Relaxed structures from a DFT study of Ni vacancy in NiAl (Pm-3m)

They can include metastable forms and reference structures, such as a clean host or a free molecule. Learned potentials proposed many of the starting structures, and made any amorphous part.

A periodic cell (Al54Ni53), relaxed in r2SCAN:
107
Lattice="8.5913 8.5913 0 8.5913 0 8.5913 8.5913 0 -8.5913" pbc="T T T"
Al 9.992 1.399 -7.193
Al 12.888 4.295 -7.166
Al 15.784 7.191 -7.193
Ni 5.747 0 -5.747
Ni 8.592 0 -5.691
Ni 8.593 2.846 -5.747
Ni 11.452 2.859 -5.734
Ni 14.325 5.732 -5.734
Al 7.156 1.437 -4.295
Al 10.029 1.437 -4.295
Al 12.888 1.427 -4.297
Al 10.02 4.295 -4.297
Al 12.888 4.295 -4.297
Al 15.757 4.295 -4.297
Al 12.888 7.164 -4.297
Al 15.747 7.154 -4.295
Al 18.621 7.154 -4.295
Ni 5.726 0 -2.868
Ni 8.593 0 -2.883
Ni 11.459 0 -2.868
Ni 5.73 2.863 -2.864
Ni 8.593 2.866 -2.868
Ni 11.456 2.863 -2.864
Ni 14.325 2.859 -2.86
Ni 11.452 5.732 -2.861
Ni 14.321 5.728 -2.864
Ni 17.184 5.725 -2.868
Ni 2.848 0 -2.848
Ni 8.593 5.745 -2.847
Al 4.299 1.437 -1.438
Al 7.163 1.429 -1.431
Al 10.022 1.429 -1.431
Al 12.886 1.437 -1.438
Al 15.784 1.399 -1.401
Al 7.156 4.293 -1.438
Al 10.03 4.293 -1.438
Al 12.888 4.295 -1.428
Al 15.747 4.298 -1.438
Al 18.621 4.298 -1.438
Al 9.992 7.191 -1.401
Al 12.891 7.154 -1.438
Al 15.755 7.162 -1.431
Al 18.613 7.162 -1.431
Al 21.477 7.154 -1.438
Ni 2.904 -0.001 -0.001
Ni 5.711 0 -0.001
Ni 8.593 0 -0.001
Ni 11.474 0 -0.001
Ni 14.281 -0.001 -0.002
Ni 2.848 2.846 -0.001
Ni 14.338 2.846 -0.001
Ni 5.726 2.866 -0.002
Ni 8.593 2.881 -0.001
Ni 11.459 2.866 -0.001
Ni 17.184 2.902 -0.002
Ni 5.746 5.745 -0.002
Ni 8.592 5.688 -0.001
Ni 11.439 5.745 -0.001
Ni 14.318 5.725 -0.001
Ni 17.184 5.709 -0.001
Ni 20.05 5.725 -0.001
Al 4.299 1.437 1.435
Al 7.163 1.429 1.428
Al 10.022 1.429 1.428
Al 12.886 1.437 1.435
Al 15.784 1.4 1.398
Al 7.156 4.293 1.435
Al 10.029 4.293 1.435
Al 12.888 4.295 1.426
Al 15.747 4.298 1.435
Al 18.621 4.298 1.435
Al 9.992 7.191 1.398
Al 12.891 7.154 1.435
Al 15.755 7.162 1.428
Al 18.613 7.162 1.428
Al 21.477 7.154 1.436
Ni 2.848 0 2.845
Ni 8.593 5.745 2.845
Ni 5.726 0 2.865
Ni 8.593 0 2.88
Ni 11.459 0 2.865
Ni 5.73 2.863 2.861
Ni 8.593 2.866 2.865
Ni 11.455 2.863 2.861
Ni 14.325 2.859 2.858
Ni 11.452 5.732 2.858
Ni 14.321 5.728 2.861
Ni 17.184 5.725 2.865
Ni 20.047 5.728 2.861
Al 7.156 1.437 4.292
Al 10.029 1.437 4.292
Al 12.888 1.427 4.294
Al 10.02 4.295 4.294
Al 12.888 4.295 4.294
Al 15.757 4.295 4.294
Al 12.888 7.164 4.294
Al 15.747 7.154 4.292
Al 18.621 7.154 4.292
Ni 5.747 0 5.744
Ni 8.593 0 5.688
Ni 8.593 2.846 5.744
Ni 11.452 2.859 5.731
Ni 11.456 5.728 5.727
Ni 14.325 5.732 5.731
Al 9.992 1.399 7.19
Al 12.888 4.295 7.163
Al 15.784 7.191 7.19

A periodic cell (Al54Ni53), relaxed in r2SCAN:
107
Lattice="8.5913 8.5913 0 8.5913 0 8.5913 8.5913 0 -8.5913" pbc="T T T"
Al 8.711 0.086 -8.476
Al 12.893 4.295 -7.174
Ni 10.111 1.377 -7.076
Al 15.682 7.095 -7.114
Ni 17.098 8.552 -5.76
Ni 8.598 2.867 -5.719
Ni 11.483 2.938 -5.703
Ni 11.448 5.704 -5.739
Ni 14.295 5.696 -5.71
Ni 14.325 8.588 -5.721
Al 10.07 1.365 -4.449
Al 7.159 1.436 -4.284
Al 12.863 1.402 -4.324
Al 10.013 4.295 -4.293
Al 12.89 4.287 -4.296
Al 15.754 4.29 -4.311
Al 12.884 7.155 -4.303
Al 15.75 7.15 -4.286
Al 18.629 7.17 -4.286
Ni 8.619 0.015 -2.889
Ni 11.44 2.833 -2.897
Ni 5.734 2.871 -2.862
Ni 8.609 2.85 -2.88
Ni 14.299 2.873 -2.888
Ni 11.477 5.696 -2.892
Ni 14.32 5.718 -2.867
Ni 17.176 5.715 -2.863
Ni 11.465 8.589 -2.862
Ni 14.318 8.585 -2.869
Ni 11.451 0.008 -2.837
Al 15.7 1.468 -1.487
Al 10.073 7.095 -1.504
Al 4.312 1.436 -1.436
Al 7.162 1.427 -1.433
Al 10.02 1.436 -1.437
Al 12.884 1.435 -1.429
Al 7.176 4.296 -1.419
Al 10.025 4.293 -1.429
Al 12.875 4.29 -1.433
Al 15.763 4.284 -1.424
Al 18.618 4.3 -1.433
Al 12.901 7.151 -1.437
Al 15.755 7.168 -1.432
Al 18.608 7.155 -1.43
Al 21.482 7.164 -1.424
Ni 11.427 8.552 -0.088
Ni 5.706 0.015 0.023
Ni 8.592 0.001 -0.003
Ni 14.367 0.018 0.015
Ni 17.18 2.785 -0.007
Ni 2.877 2.866 0.003
Ni 5.716 2.85 0.014
Ni 8.597 2.859 0.001
Ni 11.455 2.874 -0.001
Ni 14.313 2.864 0
Ni 14.324 5.715 -0.011
Ni 17.193 5.723 0.006
Ni 20.04 5.718 0.001
Ni 8.632 5.822 0.037
Ni 11.451 5.75 0.025
Ni 20.044 8.589 -0.02
Al 7.159 1.436 1.425
Al 10.029 1.432 1.434
Al 12.877 1.432 1.435
Al 18.607 4.228 1.42
Al 7.167 4.293 1.429
Al 10.022 4.303 1.427
Al 12.894 4.298 1.422
Al 15.754 4.301 1.432
Al 12.9 7.17 1.442
Al 15.756 7.155 1.421
Al 18.618 7.157 1.431
Al 21.469 7.161 1.429
Al 4.147 1.365 1.475
Al 15.694 1.511 1.512
Al 10.191 7.24 1.595
Ni 5.698 2.833 2.845
Ni 5.758 0.008 2.856
Ni 8.595 2.874 2.86
Ni 11.464 2.893 2.869
Ni 14.298 2.898 2.889
Ni 11.479 5.683 2.884
Ni 14.311 5.745 2.874
Ni 17.188 5.718 2.854
Ni 8.621 5.75 2.856
Ni 17.167 8.589 2.858
Ni 20.054 8.587 2.867
Al 7.166 1.435 4.288
Al 10.03 1.432 4.282
Al 12.888 1.431 4.293
Al 10.018 4.298 4.299
Al 12.902 4.308 4.307
Al 15.762 4.296 4.293
Al 12.851 7.203 4.256
Al 15.763 7.164 4.295
Al 18.616 7.161 4.282
Ni 8.595 2.864 5.717
Ni 11.484 2.898 5.702
Ni 11.469 5.745 5.716
Ni 14.316 5.73 5.721
Ni 17.178 5.728 5.724
Ni 14.302 8.585 5.707
Ni 8.61 0.018 5.772
Al 10.107 1.511 7.099
Al 15.732 7.145 7.137
Al 12.888 4.296 7.167
Ni 14.319 5.728 8.583
